Relaxed crystal structures

CsHgIn2Sb3 (P42/mmc), relaxed in r2SCAN+rVV10:
{"group": "P4_2/mmc", "cell": {"a": 8.007, "c": 8.133}, "sites": [["Cs", "2c", 0, 0.5, 0], ["Hg", "2e", 0, 0, 0.25], ["In", "4k", 0.2447, 0.5, 0.5], ["Sb", "2f", 0.5, 0.5, 0.25], ["Sb", "4j", 0.2448, 0, 0]]}

CsInSb2 (C2/m), relaxed in r2SCAN+rVV10:
{"group": "C2/m", "cell": {"a": 16.164, "b": 4.426, "c": 9.305, "beta": 111.96}, "sites": [["Cs", "2a", 0, 0, 0], ["Cs", "2c", 0, 0, 0.5], ["In", "4i", 0.2441, 0, 0.8399], ["Sb", "4i", 0.3668, 0, 0.1603], ["Sb", "4i", 0.3057, 0, 0.5829]]}

Cs2In3Sb3Te (Cm), relaxed in r2SCAN+rVV10:
{"group": "Im", "cell": {"a": 13.158, "b": 15.685, "c": 6.799, "beta": 89.81}, "sites": [["Cs", "2a", 0.122, 0, 0.76], ["Cs", "2a", 0.8825, 0, 0.206], ["Cs", "2a", 0.6195, 0, 0.7118], ["Cs", "2a", 0.3777, 0, 0.2563], ["In", "4b", -0.0024, 0.2535, 0.4964], ["In", "4b", 0.23, 0.251, -0.0201], ["In", "4b", 0.2832, 0.2606, 0.4931], ["Te", "4b", 0.1331, 0.1433, 0.2691], ["Sb", "4b", 0.8674, 0.1379, 0.6953], ["Sb", "4b", 0.6314, 0.1411, 0.2092], ["Sb", "4b", 0.3687, 0.1424, 0.7582]]}

CsInBiSb (Cmmm), relaxed in r2SCAN+rVV10:
{"group": "Cmmm", "cell": {"a": 8.825, "b": 8.767, "c": 16.744}, "sites": [["Cs", "4i", 0, 0.2863, 0], ["Cs", "4h", 0.2131, 0, 0.5], ["In", "8m", 0.25, 0.25, 0.2465], ["Sb", "8o", 0.1629, 0, 0.147], ["Bi", "8n", 0, 0.3275, 0.3529]]}

CsInBiSb (Cmme), relaxed in r2SCAN+rVV10:
{"group": "Cmme", "cell": {"a": 8.816, "b": 8.743, "c": 17.617}, "sites": [["Cs", "4c", 0, 0, 0], ["Cs", "4f", 0.25, 0.25, 0.5], ["In", "8l", 0.25, 0, 0.2467], ["Sb", "8n", 0.164, 0.25, 0.1521], ["Bi", "8m", 0, 0.5757, 0.3477]]}

CsInBiSb (Pc), relaxed in r2SCAN+rVV10:
{"group": "Pn", "cell": {"a": 6.288, "b": 17.278, "c": 6.291, "beta": 88.47}, "sites": [["Cs", "2a", 0.075, 0.0466, 0.925], ["Cs", "2a", 0.5356, 0.4676, 0.0961], ["In", "2a", 0.2204, 0.2464, 0.2819], ["In", "2a", 0.7182, 0.2463, 0.7781], ["Sb", "2a", 0.8777, 0.1509, 0.437], ["Sb", "2a", 0.563, 0.1512, 0.1224], ["Bi", "2a", 0.3913, 0.3474, 0.6086], ["Bi", "2a", 0.0484, 0.3463, 0.9512]]}

CsInBiSb (C2/m), relaxed in r2SCAN+rVV10:
{"group": "C2/m", "cell": {"a": 8.7, "b": 8.976, "c": 16.797, "beta": 94.04}, "sites": [["Cs", "4g", 0, 0.2123, 0], ["Cs", "4i", 0.2812, 0, 0.5359], ["In", "8j", 0.2161, 0.2512, 0.7497], ["Bi", "4i", 0.3068, 0, 0.8541], ["Bi", "4i", 0.3459, 0, 0.145], ["Sb", "8j", 0.0469, 0.1585, 0.3498]]}

CsInBiSb (C2/m), relaxed in r2SCAN+rVV10:
{"group": "C2/m", "cell": {"a": 15.904, "b": 4.515, "c": 9.463, "beta": 112.7}, "sites": [["Cs", "2a", 0, 0, 0], ["Cs", "2c", 0, 0, 0.5], ["In", "4i", 0.2443, 0, 0.8425], ["Sb", "4i", 0.3681, 0, 0.1625], ["Bi", "4i", 0.3122, 0, 0.5882]]}

Rb2In3Sb3Te (Cm), relaxed in r2SCAN+rVV10:
{"group": "Im", "cell": {"a": 12.844, "b": 15.477, "c": 6.756, "beta": 89.71}, "sites": [["Rb", "2a", 0.122, 0, 0.76], ["Rb", "2a", 0.878, 0, 0.211], ["Rb", "2a", 0.6187, 0, 0.7171], ["Rb", "2a", 0.3741, 0, 0.26], ["In", "4b", -0.0038, 0.2531, 0.4989], ["In", "4b", 0.2268, 0.2499, -0.0149], ["In", "4b", 0.2833, 0.2619, 0.4979], ["Te", "4b", 0.1298, 0.1382, 0.2703], ["Sb", "4b", 0.866, 0.1339, 0.6993], ["Sb", "4b", 0.628, 0.1381, 0.2173], ["Sb", "4b", 0.3681, 0.1391, 0.7581]]}
